Relaxed surfaces of ScB12 (Fm-3m)

Miller indices refer to the conventional cell with roughly a = 7.4 Å. A slab's termination, or an adsorbate's site, needn't be the most stable one. Unless it was free, the lattice is the bulk crystal's, which may come from another functional.

A (100) slab (24 B and 2 Sc atoms), relaxed in RPBE with the first 13 atoms held:
26
Lattice="5.2718 0 0 0 5.2718 0 0 0 21.0932" pbc="T T F"
B 3.249 3.249 6.293
B 3.661 1.666 6.352
B 2.052 2.052 6.368
B 1.666 3.661 6.352
B 4.614 0.674 7.218
B 0.674 4.614 7.218
B 1.05 1.05 7.39
B 4.242 4.242 7.366
B 1.785 0 8.665
B 3.487 0 8.665
B 0 1.785 8.665
Sc 2.636 2.636 8.665
B 0 3.487 8.665
B 0.89 0.89 9.878
B 4.365 0.929 9.911
B 0.929 4.365 9.911
B 4.411 4.411 9.963
B 1.79 1.79 10.996
B 3.553 1.74 11.242
B 1.74 3.553 11.242
B 3.66 3.66 11.336
Sc 0.059 0.059 12.089
B 4.692 2.568 12.201
B 2.568 4.692 12.201
B 2.356 1.085 12.48
B 1.085 2.356 12.48

A (100) slab with O added as an adsorbate (24 B, 1 O and 2 Sc atoms), relaxed in RPBE with the first 13 atoms held:
27
Lattice="5.2718 0 0 0 5.2718 0 0 0 21.0932" pbc="T T F"
B 3.249 3.249 6.293
B 3.661 1.666 6.352
B 2.052 2.052 6.368
B 1.666 3.661 6.352
B 4.614 0.674 7.218
B 0.674 4.614 7.218
B 1.05 1.05 7.39
B 4.242 4.242 7.366
B 1.785 0 8.665
B 3.487 0 8.665
B 0 1.785 8.665
Sc 2.636 2.636 8.665
B 0 3.487 8.665
B 4.372 0.896 9.945
B 0.899 4.347 9.883
B 4.394 4.367 9.907
B 0.881 0.873 9.97
B 1.775 3.478 11.047
B 3.493 3.481 11.028
B 1.684 1.656 11.285
B 3.58 1.655 11.305
Sc 5.265 5.129 12.066
B 2.622 0.64 12.275
B 2.642 4.127 12.457
B 1.298 2.86 12.566
B 3.967 2.89 12.571
O 5.27 3.143 13.177

A (100) slab with O added as an adsorbate (24 B, 1 O and 2 Sc atoms), relaxed in RPBE with the first 13 atoms held:
27
Lattice="5.2718 0 0 0 5.2718 0 0 0 21.0932" pbc="T T F"
B 3.249 3.249 6.293
B 3.661 1.666 6.352
B 2.052 2.052 6.368
B 1.666 3.661 6.352
B 4.614 0.674 7.218
B 0.674 4.614 7.218
B 1.05 1.05 7.39
B 4.242 4.242 7.366
B 1.785 0 8.665
B 3.487 0 8.665
B 0 1.785 8.665
Sc 2.636 2.636 8.665
B 0 3.487 8.665
B 4.268 1.003 9.887
B 1.018 4.253 9.858
B 0.754 0.737 10.063
B 4.534 4.516 10.063
B 3.338 1.929 10.968
B 1.933 3.336 11.004
B 1.638 1.629 11.369
B 3.64 3.629 11.371
Sc 0.058 5.209 12.29
B 2.724 0.765 12.44
B 4.504 2.545 12.442
B 1.039 2.895 12.47
B 2.374 4.229 12.47
O 3.897 1.373 13.203

A (100) slab (24 B and 2 Sc atoms), relaxed in RPBE with the first 13 atoms held:
26
Lattice="5.2718 0 0 0 5.2718 0 0 0 21.0932" pbc="T T F"
B 3.249 3.249 6.293
B 3.661 1.666 6.352
B 2.052 2.052 6.368
B 1.666 3.661 6.352
B 4.614 0.674 7.218
B 0.674 4.614 7.218
B 1.05 1.05 7.39
B 4.242 4.242 7.366
B 1.785 0 8.665
B 3.487 0 8.665
B 0 1.785 8.665
Sc 2.636 2.636 8.665
B 0 3.487 8.665
B 4.348 0.903 9.913
B 0.904 4.346 9.913
B 4.379 4.377 9.88
B 0.866 0.865 9.96
B 3.477 3.476 10.997
B 3.538 1.713 11.248
B 1.713 3.533 11.245
B 1.613 1.613 11.333
Sc 5.211 5.205 12.09
B 2.7 0.578 12.198
B 0.577 2.701 12.204
B 4.184 2.915 12.483
B 2.91 4.184 12.481

A (100) slab with CO added as an adsorbate (24 B, 1 C, 1 O and 2 Sc atoms), relaxed in RPBE with the first 13 atoms held:
28
Lattice="5.2718 0 0 0 5.2718 0 0 0 21.0932" pbc="T T F"
B 2.353 1.078 6.1
B 1.078 2.353 6.1
B 4.682 2.56 6.387
B 2.56 4.682 6.387
Sc 0.042 0.042 6.493
B 3.558 1.713 7.338
B 1.713 3.558 7.338
B 3.638 3.638 7.278
B 1.803 1.803 7.582
B 0.893 0.893 8.665
B 4.379 0.893 8.665
B 0.893 4.379 8.665
B 4.379 4.379 8.665
Sc 2.641 2.618 9.692
B 5.266 1.827 9.905
B 0 3.54 9.945
B 1.779 5.213 9.945
B 3.482 5.195 9.949
B 4.402 0.922 11.175
B 0.896 0.964 11.195
B 4.393 4.421 11.298
B 0.854 4.478 11.257
B 3.546 1.989 12.12
B 1.934 1.804 12.195
C 4.067 3.496 12.575
B 1.088 3.608 12.681
B 2.649 3.028 12.985
O 5.216 3.349 13.425

A (100) slab with CO added as an adsorbate (24 B, 1 C, 1 O and 2 Sc atoms), relaxed in RPBE with the first 13 atoms held:
28
Lattice="5.2718 0 0 0 5.2718 0 0 0 21.0932" pbc="T T F"
B 3.249 3.249 6.293
B 3.661 1.666 6.352
B 2.052 2.052 6.368
B 1.666 3.661 6.352
B 4.614 0.674 7.218
B 0.674 4.614 7.218
B 1.05 1.05 7.39
B 4.242 4.242 7.366
B 1.785 0 8.665
B 3.487 0 8.665
B 0 1.785 8.665
Sc 2.636 2.636 8.665
B 0 3.487 8.665
B 4.247 1.026 9.847
B 1.016 4.257 9.874
B 0.717 0.712 10.063
B 4.559 4.556 10.064
B 3.313 1.959 10.956
B 1.884 3.387 11.062
B 1.626 1.608 11.319
B 3.663 3.647 11.32
Sc 5.198 0.073 12.386
B 2.956 1.031 12.395
B 4.243 2.317 12.393
B 0.777 2.587 12.471
B 2.683 4.494 12.47
C 1.474 3.796 13.249
O 0.715 4.556 14.053

A (100) slab (24 B and 2 Sc atoms), relaxed in RPBE with the first 13 atoms held:
26
Lattice="5.2718 0 0 0 5.2718 0 0 0 21.0932" pbc="T T F"
B 2.353 1.078 6.1
B 1.078 2.353 6.1
B 4.682 2.56 6.387
B 2.56 4.682 6.387
Sc 0.042 0.042 6.493
B 3.558 1.713 7.338
B 1.713 3.558 7.338
B 3.638 3.638 7.278
B 1.803 1.803 7.582
B 0.893 0.893 8.665
B 4.379 0.893 8.665
B 0.893 4.379 8.665
B 4.379 4.379 8.665
Sc 2.675 2.676 9.637
B 5.185 1.808 9.927
B 1.808 5.185 9.927
B 5.211 3.537 9.969
B 3.536 5.211 9.969
B 1.095 1.095 11.06
B 4.286 4.287 11.312
B 4.67 0.701 11.374
B 0.7 4.669 11.374
B 2.117 2.118 11.997
B 3.737 1.751 12.158
B 1.75 3.738 12.158
B 3.281 3.283 12.334

A (110) slab (72 B and 6 Sc atoms), relaxed in RPBE with the first 32 atoms held:
78
Lattice="5.2718 0 0 0 14.9108 0 0 0 22.8076" pbc="T T F"
B 0.851 0 10.086
B 4.421 0 10.086
Sc 2.636 3.728 10.086
B 0.851 7.455 10.086
B 4.421 7.455 10.086
Sc 2.636 11.183 10.086
B 0 3.728 10.937
B 0 11.183 10.937
B 1.743 1.262 10.978
B 3.528 1.262 10.978
B 1.743 6.193 10.978
B 3.528 6.193 10.978
B 1.743 8.718 10.978
B 3.528 8.718 10.978
B 1.743 13.649 10.978
B 3.528 13.649 10.978
B 0.893 2.465 11.829
B 4.379 2.465 11.829
B 0.893 4.99 11.829
B 4.379 4.99 11.829
B 0.893 9.921 11.829
B 4.379 9.921 11.829
B 0.893 12.445 11.829
B 4.379 12.445 11.829
B 2.636 0 11.871
B 2.636 7.455 11.871
Sc 0 0 12.722
B 1.785 3.728 12.722
B 3.487 3.728 12.722
Sc 0 7.455 12.722
B 1.785 11.183 12.722
B 3.487 11.183 12.722
B 0.199 3.718 7.482
B 0.193 11.19 7.466
Sc 5.196 7.473 7.744
B 0.777 2.4 8.326
B 0.793 5.054 8.338
B 2.908 7.455 8.27
B 0.816 9.87 8.332
B 0.791 12.502 8.314
B 4.322 2.863 8.435
B 4.334 4.65 8.447
B 4.352 10.252 8.45
B 4.334 12.047 8.434
B 2.984 0 8.687
B 1.71 1.202 9.088
B 3.525 6.059 9.149
B 1.744 6.289 9.067
B 1.755 8.626 9.067
B 1.714 13.705 9.086
B 3.572 1.482 9.17
B 3.53 8.847 9.154
B 3.576 13.433 9.158
B 0.257 3.761 9.343
B 0.275 11.152 9.339
B 2.361 7.487 13.469
B 2.379 14.878 13.465
B 4.335 2.246 13.637
B 4.332 5.205 13.65
B 0.926 2.526 13.719
B 0.922 4.933 13.722
B 4.377 9.792 13.654
B 0.881 10.013 13.741
B 0.892 12.35 13.741
B 4.383 12.58 13.659
B 4.924 3.728 14.121
B 3.586 0.864 14.372
B 3.573 6.591 14.373
B 3.556 8.386 14.358
B 3.573 13.989 14.361
B 1.859 1.328 14.482
B 1.844 6.137 14.494
B 1.82 8.768 14.475
B 4.999 11.184 14.538
B 1.843 13.584 14.47
Sc 2.712 11.166 15.064
B 2.437 0.01 15.326
B 2.443 7.448 15.341

A (110) slab (72 B and 6 Sc atoms), relaxed in RPBE with the first 49 atoms held:
78
Lattice="5.2718 0 0 0 14.9108 0 0 0 22.8076" pbc="T T F"
B 0.199 3.718 6.232
B 0.193 11.19 6.216
Sc 5.196 7.473 6.494
B 2.908 7.455 7.02
B 0.777 2.4 7.076
B 0.793 5.054 7.088
B 0.816 9.87 7.082
B 0.791 12.502 7.064
B 4.322 2.863 7.185
B 4.334 4.65 7.197
B 4.352 10.252 7.2
B 4.334 12.047 7.184
B 2.984 0 7.437
B 1.71 1.202 7.838
B 1.744 6.289 7.817
B 1.755 8.626 7.817
B 1.714 13.705 7.836
B 3.572 1.482 7.92
B 3.525 6.059 7.899
B 3.53 8.847 7.904
B 3.576 13.433 7.908
B 0.257 3.761 8.093
B 0.275 11.152 8.089
B 0.851 0 8.836
B 4.421 0 8.836
Sc 2.636 3.728 8.836
B 0.851 7.455 8.836
B 4.421 7.455 8.836
Sc 2.636 11.183 8.836
B 1.743 1.262 9.728
B 3.528 1.262 9.728
B 0 3.728 9.687
B 1.743 6.193 9.728
B 3.528 6.193 9.728
B 1.743 8.718 9.728
B 3.528 8.718 9.728
B 0 11.183 9.687
B 1.743 13.649 9.728
B 3.528 13.649 9.728
B 2.636 0 10.621
B 0.893 2.465 10.579
B 4.379 2.465 10.579
B 0.893 4.99 10.579
B 4.379 4.99 10.579
B 2.636 7.455 10.621
B 0.893 9.921 10.579
B 4.379 9.921 10.579
B 0.893 12.445 10.579
B 4.379 12.445 10.579
Sc 0.022 7.498 11.239
Sc 0.034 14.854 11.315
B 1.829 11.182 11.498
B 1.805 3.733 11.59
B 3.575 11.181 11.604
B 3.544 3.728 11.737
B 2.355 7.503 12.22
B 2.387 14.859 12.218
B 4.395 2.219 12.392
B 4.393 5.236 12.398
B 4.431 9.764 12.394
B 4.433 12.601 12.405
B 0.939 2.465 12.492
B 0.932 4.998 12.499
B 0.92 10.018 12.499
B 0.929 12.34 12.504
B 4.985 3.729 12.855
B 3.629 0.84 13.097
B 3.617 6.618 13.087
B 3.603 8.383 13.07
B 3.621 13.989 13.086
B 1.857 8.773 13.239
B 1.886 13.573 13.235
B 1.881 1.284 13.251
B 1.861 6.187 13.265
B 4.986 11.18 13.266
Sc 2.738 11.149 13.847
B 2.527 7.469 14.093
B 2.511 14.9 14.081

A (110) slab with O added as an adsorbate (72 B, 1 O and 6 Sc atoms), relaxed in RPBE with the first 49 atoms held:
79
Lattice="5.2718 0 0 0 14.9108 0 0 0 22.8076" pbc="T T F"
B 0.199 3.718 6.232
B 0.193 11.19 6.216
Sc 5.196 7.473 6.494
B 2.908 7.455 7.02
B 0.777 2.4 7.076
B 0.793 5.054 7.088
B 0.816 9.87 7.082
B 0.791 12.502 7.064
B 4.322 2.863 7.185
B 4.334 4.65 7.197
B 4.352 10.252 7.2
B 4.334 12.047 7.184
B 2.984 0 7.437
B 1.71 1.202 7.838
B 1.744 6.289 7.817
B 1.755 8.626 7.817
B 1.714 13.705 7.836
B 3.572 1.482 7.92
B 3.525 6.059 7.899
B 3.53 8.847 7.904
B 3.576 13.433 7.908
B 0.257 3.761 8.093
B 0.275 11.152 8.089
B 0.851 0 8.836
B 4.421 0 8.836
Sc 2.636 3.728 8.836
B 0.851 7.455 8.836
B 4.421 7.455 8.836
Sc 2.636 11.183 8.836
B 1.743 1.262 9.728
B 3.528 1.262 9.728
B 0 3.728 9.687
B 1.743 6.193 9.728
B 3.528 6.193 9.728
B 1.743 8.718 9.728
B 3.528 8.718 9.728
B 0 11.183 9.687
B 1.743 13.649 9.728
B 3.528 13.649 9.728
B 2.636 0 10.621
B 0.893 2.465 10.579
B 4.379 2.465 10.579
B 0.893 4.99 10.579
B 4.379 4.99 10.579
B 2.636 7.455 10.621
B 0.893 9.921 10.579
B 4.379 9.921 10.579
B 0.893 12.445 10.579
B 4.379 12.445 10.579
Sc 5.254 7.475 11.227
Sc 5.259 14.885 11.296
B 3.448 11.179 11.539
B 3.46 3.733 11.597
B 1.696 11.183 11.629
B 1.724 3.731 11.712
B 2.904 7.494 12.22
B 2.898 14.871 12.215
B 0.833 9.733 12.345
B 0.834 12.637 12.346
B 0.883 2.226 12.399
B 0.874 5.233 12.402
B 4.336 2.47 12.485
B 4.338 4.99 12.499
B 4.344 9.953 12.481
B 4.339 12.406 12.481
B 0.297 3.728 12.86
B 1.646 0.85 13.097
B 1.643 6.61 13.098
B 1.654 8.364 13.062
B 1.649 14.009 13.063
B 3.399 1.287 13.242
B 3.408 6.185 13.252
B 3.402 8.755 13.259
B 0.248 11.183 13.281
B 3.382 13.591 13.256
Sc 2.537 11.152 13.918
B 2.756 0 14.081
B 2.728 7.458 14.097
O 0.697 11.184 14.613

A (110) slab with CO added as an adsorbate (72 B, 1 C, 1 O and 6 Sc atoms), relaxed in RPBE with the first 49 atoms held:
80
Lattice="5.2718 0 0 0 14.9108 0 0 0 22.8076" pbc="T T F"
B 0.199 3.718 6.232
B 0.193 11.19 6.216
Sc 5.196 7.473 6.494
B 2.908 7.455 7.02
B 0.777 2.4 7.076
B 0.793 5.054 7.088
B 0.816 9.87 7.082
B 0.791 12.502 7.064
B 4.322 2.863 7.185
B 4.334 4.65 7.197
B 4.352 10.252 7.2
B 4.334 12.047 7.184
B 2.984 0 7.437
B 1.71 1.202 7.838
B 1.744 6.289 7.817
B 1.755 8.626 7.817
B 1.714 13.705 7.836
B 3.572 1.482 7.92
B 3.525 6.059 7.899
B 3.53 8.847 7.904
B 3.576 13.433 7.908
B 0.257 3.761 8.093
B 0.275 11.152 8.089
B 0.851 0 8.836
B 4.421 0 8.836
Sc 2.636 3.728 8.836
B 0.851 7.455 8.836
B 4.421 7.455 8.836
Sc 2.636 11.183 8.836
B 1.743 1.262 9.728
B 3.528 1.262 9.728
B 0 3.728 9.687
B 1.743 6.193 9.728
B 3.528 6.193 9.728
B 1.743 8.718 9.728
B 3.528 8.718 9.728
B 0 11.183 9.687
B 1.743 13.649 9.728
B 3.528 13.649 9.728
B 2.636 0 10.621
B 0.893 2.465 10.579
B 4.379 2.465 10.579
B 0.893 4.99 10.579
B 4.379 4.99 10.579
B 2.636 7.455 10.621
B 0.893 9.921 10.579
B 4.379 9.921 10.579
B 0.893 12.445 10.579
B 4.379 12.445 10.579
Sc 5.25 7.504 11.239
Sc 5.254 14.838 11.307
B 3.416 3.73 11.524
B 3.434 11.181 11.513
B 1.697 3.729 11.648
B 1.69 11.183 11.595
B 2.913 7.485 12.218
B 2.898 14.876 12.217
B 0.826 2.232 12.34
B 0.823 5.219 12.342
B 0.835 9.76 12.387
B 0.838 12.605 12.4
B 4.29 2.555 12.511
B 4.295 4.906 12.513
B 4.342 10.01 12.501
B 4.341 12.352 12.505
B 1.61 0.844 13.062
B 0.324 3.724 13.137
B 1.612 6.611 13.056
B 1.655 8.367 13.068
B 1.648 14.003 13.077
B 3.353 1.339 13.246
B 3.393 8.767 13.235
B 3.378 13.583 13.235
B 3.359 6.123 13.255
B 0.28 11.178 13.261
Sc 2.542 11.146 13.849
B 2.754 0.022 14.062
B 2.729 7.433 14.071
C 0.56 3.727 14.622
O 0.76 3.733 15.756

A (110) slab with CO added as an adsorbate (72 B, 1 C, 1 O and 6 Sc atoms), relaxed in RPBE with the first 49 atoms held:
80
Lattice="5.2718 0 0 0 14.9108 0 0 0 22.8076" pbc="T T F"
B 0.199 3.718 6.232
B 0.193 11.19 6.216
Sc 5.196 7.473 6.494
B 2.908 7.455 7.02
B 0.777 2.4 7.076
B 0.793 5.054 7.088
B 0.816 9.87 7.082
B 0.791 12.502 7.064
B 4.322 2.863 7.185
B 4.334 4.65 7.197
B 4.352 10.252 7.2
B 4.334 12.047 7.184
B 2.984 0 7.437
B 1.71 1.202 7.838
B 1.744 6.289 7.817
B 1.755 8.626 7.817
B 1.714 13.705 7.836
B 3.572 1.482 7.92
B 3.525 6.059 7.899
B 3.53 8.847 7.904
B 3.576 13.433 7.908
B 0.257 3.761 8.093
B 0.275 11.152 8.089
B 0.851 0 8.836
B 4.421 0 8.836
Sc 2.636 3.728 8.836
B 0.851 7.455 8.836
B 4.421 7.455 8.836
Sc 2.636 11.183 8.836
B 1.743 1.262 9.728
B 3.528 1.262 9.728
B 0 3.728 9.687
B 1.743 6.193 9.728
B 3.528 6.193 9.728
B 1.743 8.718 9.728
B 3.528 8.718 9.728
B 0 11.183 9.687
B 1.743 13.649 9.728
B 3.528 13.649 9.728
B 2.636 0 10.621
B 0.893 2.465 10.579
B 4.379 2.465 10.579
B 0.893 4.99 10.579
B 4.379 4.99 10.579
B 2.636 7.455 10.621
B 0.893 9.921 10.579
B 4.379 9.921 10.579
B 0.893 12.445 10.579
B 4.379 12.445 10.579
Sc 0.04 7.464 11.247
Sc 0.027 14.867 11.302
B 1.855 11.203 11.479
B 1.824 3.713 11.551
B 3.591 11.183 11.627
B 3.558 3.716 11.713
B 2.381 14.853 12.218
B 2.345 7.482 12.262
B 4.403 2.214 12.388
B 4.418 5.22 12.383
B 4.462 9.748 12.368
B 4.451 12.618 12.388
B 0.955 2.482 12.494
B 0.978 4.93 12.515
B 0.943 10.084 12.459
B 0.946 12.302 12.525
B 4.978 3.717 12.864
B 3.644 8.334 13.002
B 3.632 0.836 13.092
B 3.63 6.598 13.057
B 3.633 13.997 13.081
B 1.884 1.282 13.248
B 1.923 8.877 13.191
B 4.939 11.176 13.224
B 1.898 13.561 13.245
B 1.954 6.105 13.262
Sc 2.739 11.104 14.009
B 2.519 14.898 14.08
B 2.572 7.249 14.373
C 2.421 8.707 14.723
O 2.587 9.662 15.581

A (110) slab (72 B and 6 Sc atoms), relaxed in RPBE with the first 49 atoms held:
78
Lattice="5.2718 0 0 0 14.9108 0 0 0 22.8076" pbc="T T F"
B 0.199 3.718 6.232
B 0.193 11.19 6.216
Sc 5.196 7.473 6.494
B 2.908 7.455 7.02
B 0.777 2.4 7.076
B 0.793 5.054 7.088
B 0.816 9.87 7.082
B 0.791 12.502 7.064
B 4.322 2.863 7.185
B 4.334 4.65 7.197
B 4.352 10.252 7.2
B 4.334 12.047 7.184
B 2.984 0 7.437
B 1.71 1.202 7.838
B 1.744 6.289 7.817
B 1.755 8.626 7.817
B 1.714 13.705 7.836
B 3.572 1.482 7.92
B 3.525 6.059 7.899
B 3.53 8.847 7.904
B 3.576 13.433 7.908
B 0.257 3.761 8.093
B 0.275 11.152 8.089
B 0.851 0 8.836
B 4.421 0 8.836
Sc 2.636 3.728 8.836
B 0.851 7.455 8.836
B 4.421 7.455 8.836
Sc 2.636 11.183 8.836
B 1.743 1.262 9.728
B 3.528 1.262 9.728
B 0 3.728 9.687
B 1.743 6.193 9.728
B 3.528 6.193 9.728
B 1.743 8.718 9.728
B 3.528 8.718 9.728
B 0 11.183 9.687
B 1.743 13.649 9.728
B 3.528 13.649 9.728
B 2.636 0 10.621
B 0.893 2.465 10.579
B 4.379 2.465 10.579
B 0.893 4.99 10.579
B 4.379 4.99 10.579
B 2.636 7.455 10.621
B 0.893 9.921 10.579
B 4.379 9.921 10.579
B 0.893 12.445 10.579
B 4.379 12.445 10.579
Sc 5.258 7.497 11.245
Sc 5.262 14.848 11.316
B 3.435 11.18 11.509
B 3.466 3.732 11.601
B 1.692 11.183 11.596
B 1.729 3.729 11.716
B 2.912 7.505 12.219
B 2.903 14.856 12.215
B 0.892 2.222 12.401
B 0.882 5.236 12.404
B 0.841 9.76 12.389
B 0.845 12.605 12.403
B 4.344 2.463 12.481
B 4.345 4.995 12.497
B 4.351 10.021 12.5
B 4.35 12.339 12.504
B 0.298 3.727 12.857
B 1.659 0.84 13.098
B 1.655 6.618 13.097
B 1.67 8.381 13.08
B 1.665 13.993 13.087
B 3.41 1.285 13.247
B 3.411 8.779 13.234
B 3.395 13.567 13.234
B 3.416 6.183 13.259
B 0.294 11.178 13.26
Sc 2.548 11.143 13.849
B 2.756 7.465 14.092
B 2.786 14.904 14.078

A (210) slab (60 B and 5 Sc atoms), relaxed in RPBE with the first 26 atoms held:
65
Lattice="7.4554 0 0 -3.7277 8.3354 0 0 0 23.2354" pbc="T T F"
B 2.465 0.564 10.193
B 4.99 0.564 10.193
B 3.728 3.308 10.22
B -2.465 6.13 10.22
B 2.465 6.13 10.22
B 3.728 1.693 10.758
B 2.465 4.437 10.784
B 4.99 4.437 10.784
B -1.262 7.206 10.758
B 1.262 7.206 10.758
Sc 0 0 11.322
B 0 2.77 11.296
B 3.728 5.566 11.349
B 2.465 1.129 11.887
B 4.99 1.129 11.887
B -1.262 3.899 11.86
B 1.262 3.899 11.86
B 0 6.642 11.887
B 1.262 2.205 12.425
B 6.193 2.205 12.425
B 0 5.028 12.425
B -1.262 7.771 12.451
B 1.262 7.771 12.451
B 3.728 0.564 13.016
Sc 3.728 3.334 12.989
B 3.728 6.104 12.963
B 0.81 6.412 7.969
B 3.771 5.139 8.119
B -0.714 6.56 8.087
Sc 3.731 1.592 8.336
B 2.283 5.804 8.458
B -2.22 5.866 8.456
B 0.002 0.112 8.66
B 1.497 2.74 8.777
B 5.978 2.742 8.784
B 1.315 1.125 8.993
B 6.145 1.123 8.995
B 2.612 3.99 8.965
B 4.879 3.995 8.975
B 3.736 6.762 8.976
B 0.009 2.408 9.594
B -0.018 7.661 9.557
Sc 0.004 4.976 9.885
B -2.487 7.279 13.456
B 2.488 7.279 13.454
B 0 1.786 13.718
B -1.315 4.538 13.685
B 1.316 4.537 13.686
B 0.001 0.116 14.054
B 1.45 2.737 14.134
B 6.006 2.737 14.133
B -2.512 5.748 14.241
B 2.512 5.748 14.241
B 0 3.546 14.384
Sc -0.001 6.759 14.39
B 3.728 0.69 14.731
B -2.706 7.515 15.206
B 2.706 7.515 15.205
B 2.491 2.023 15.32
B 4.965 2.024 15.318
B 2.224 0.345 15.43
B 5.231 0.344 15.428
B 3.728 6.173 15.715
B 3.728 4.627 15.849
B 3.728 3.013 15.864

A (210) slab (60 B and 5 Sc atoms), relaxed in RPBE with the first 35 atoms held:
65
Lattice="7.4554 0 0 -3.7277 8.3354 0 0 0 23.2354" pbc="T T F"
B 0.81 6.412 6.719
B -0.714 6.56 6.837
B 3.771 5.139 6.869
Sc 3.731 1.592 7.086
B 2.283 5.804 7.208
B -2.22 5.866 7.206
B 0.002 0.112 7.41
B 1.497 2.74 7.527
B 5.978 2.742 7.534
B 1.315 1.125 7.743
B 6.145 1.123 7.745
B 2.612 3.99 7.715
B 4.879 3.995 7.725
B 3.736 6.762 7.726
B 0.009 2.408 8.344
B -0.018 7.661 8.307
Sc 0.004 4.976 8.635
B 2.465 0.564 8.943
B 4.99 0.564 8.943
B 3.728 3.308 8.97
B -2.465 6.13 8.97
B 2.465 6.13 8.97
B 3.728 1.693 9.508
B 2.465 4.437 9.534
B 4.99 4.437 9.534
B -1.262 7.206 9.508
B 1.262 7.206 9.508
B 0 2.77 10.046
Sc 0 0 10.072
B 3.728 5.566 10.099
B 2.465 1.129 10.637
B 4.99 1.129 10.637
B -1.262 3.899 10.61
B 1.262 3.899 10.61
B 0 6.642 10.637
B 1.254 2.192 11.156
B 6.205 2.189 11.154
B -1.281 7.765 11.152
B 1.282 7.764 11.151
B 0.001 5.031 11.271
Sc 3.728 3.35 11.617
B 3.728 6.03 11.678
B 3.728 0.482 11.763
B -2.509 7.261 12.162
B 2.51 7.261 12.16
B -1.332 4.52 12.443
B 1.334 4.52 12.445
B 0.001 1.778 12.467
B 0.001 0.101 12.78
B 1.461 2.722 12.873
B 5.995 2.721 12.87
B -2.521 5.737 12.974
B 2.521 5.738 12.975
B 0 3.523 13.121
Sc -0.001 6.738 13.138
B 3.728 0.648 13.472
B -2.703 7.488 13.923
B 2.703 7.487 13.921
B 2.516 1.997 14.041
B 4.94 1.997 14.037
B 2.225 0.316 14.16
B 5.231 0.315 14.158
B 3.727 6.153 14.441
B 3.729 3 14.622
B 3.729 4.612 14.651

A (210) slab with O added as an adsorbate (60 B, 1 O and 5 Sc atoms), relaxed in RPBE with the first 35 atoms held:
66
Lattice="7.4554 0 0 -3.7277 8.3354 0 0 0 23.2354" pbc="T T F"
B 0.81 6.412 6.719
B -0.714 6.56 6.837
B 3.771 5.139 6.869
Sc 3.731 1.592 7.086
B 2.283 5.804 7.208
B -2.22 5.866 7.206
B 0.002 0.112 7.41
B 1.497 2.74 7.527
B 5.978 2.742 7.534
B 1.315 1.125 7.743
B 6.145 1.123 7.745
B 2.612 3.99 7.715
B 4.879 3.995 7.725
B 3.736 6.762 7.726
B 0.009 2.408 8.344
B -0.018 7.661 8.307
Sc 0.004 4.976 8.635
B 2.465 0.564 8.943
B 4.99 0.564 8.943
B 3.728 3.308 8.97
B -2.465 6.13 8.97
B 2.465 6.13 8.97
B 3.728 1.693 9.508
B 2.465 4.437 9.534
B 4.99 4.437 9.534
B -1.262 7.206 9.508
B 1.262 7.206 9.508
B 0 2.77 10.046
Sc 0 0 10.072
B 3.728 5.566 10.099
B 2.465 1.129 10.637
B 4.99 1.129 10.637
B -1.262 3.899 10.61
B 1.262 3.899 10.61
B 0 6.642 10.637
B 1.295 2.216 11.205
B 6.163 2.215 11.203
B -1.187 7.781 11.185
B 1.188 7.781 11.183
B 0.001 5.015 11.315
Sc 3.729 3.283 11.567
B 3.729 6.26 11.603
B 3.728 0.601 11.784
B 0 1.518 12.169
B -2.352 7.179 12.205
B 2.354 7.18 12.202
B -1.458 4.427 12.397
B 1.458 4.427 12.396
B 3.729 8.193 12.614
B 2.679 5.624 12.89
B 4.776 5.623 12.891
B -1.037 2.634 13.036
B 1.035 2.634 13.038
B -0.001 4.093 13.165
Sc 0.002 6.689 13.154
B 3.727 0.84 13.548
B -2.642 7.255 13.918
B 2.642 7.255 13.916
B 2.195 0.146 14.143
B 5.26 0.147 14.143
B 2.176 1.805 14.079
B 5.279 1.805 14.079
B 3.728 2.457 14.42
B 3.727 5.977 14.358
B 3.727 3.91 14.977
O 3.726 5.083 15.544

A (210) slab with O added as an adsorbate (60 B, 1 O and 5 Sc atoms), relaxed in RPBE with the first 35 atoms held:
66
Lattice="7.4554 0 0 -3.7277 8.3354 0 0 0 23.2354" pbc="T T F"
B 0.81 6.412 6.719
B -0.714 6.56 6.837
B 3.771 5.139 6.869
Sc 3.731 1.592 7.086
B 2.283 5.804 7.208
B -2.22 5.866 7.206
B 0.002 0.112 7.41
B 1.497 2.74 7.527
B 5.978 2.742 7.534
B 1.315 1.125 7.743
B 6.145 1.123 7.745
B 2.612 3.99 7.715
B 4.879 3.995 7.725
B 3.736 6.762 7.726
B 0.009 2.408 8.344
B -0.018 7.661 8.307
Sc 0.004 4.976 8.635
B 2.465 0.564 8.943
B 4.99 0.564 8.943
B 3.728 3.308 8.97
B -2.465 6.13 8.97
B 2.465 6.13 8.97
B 3.728 1.693 9.508
B 2.465 4.437 9.534
B 4.99 4.437 9.534
B -1.262 7.206 9.508
B 1.262 7.206 9.508
B 0 2.77 10.046
Sc 0 0 10.072
B 3.728 5.566 10.099
B 2.465 1.129 10.637
B 4.99 1.129 10.637
B -1.262 3.899 10.61
B 1.262 3.899 10.61
B 0 6.642 10.637
B 1.297 2.248 11.229
B 6.161 2.245 11.228
B -1.18 7.771 11.213
B 1.181 7.769 11.211
B 0.001 5.009 11.319
Sc 3.729 3.322 11.538
B 3.729 6.204 11.612
B 3.728 0.612 11.806
B 0 1.517 12.19
B -2.351 7.127 12.218
B 2.353 7.126 12.215
B -1.406 4.337 12.313
B 1.407 4.335 12.314
B 3.728 8.183 12.64
B 2.624 5.549 12.871
B 4.831 5.55 12.872
B -1.026 2.64 13.059
B 1.026 2.639 13.06
Sc 0 6.619 13.303
B 0 4.099 13.462
B 3.726 0.851 13.58
B -2.732 7.32 13.935
B 2.73 7.323 13.932
B 2.215 1.875 14.054
B 5.238 1.876 14.05
B 2.165 0.2 14.177
B 5.287 0.201 14.175
B 3.727 4.333 14.244
B 3.725 2.683 14.259
B 3.724 5.915 14.364
O -0.002 5.003 14.493
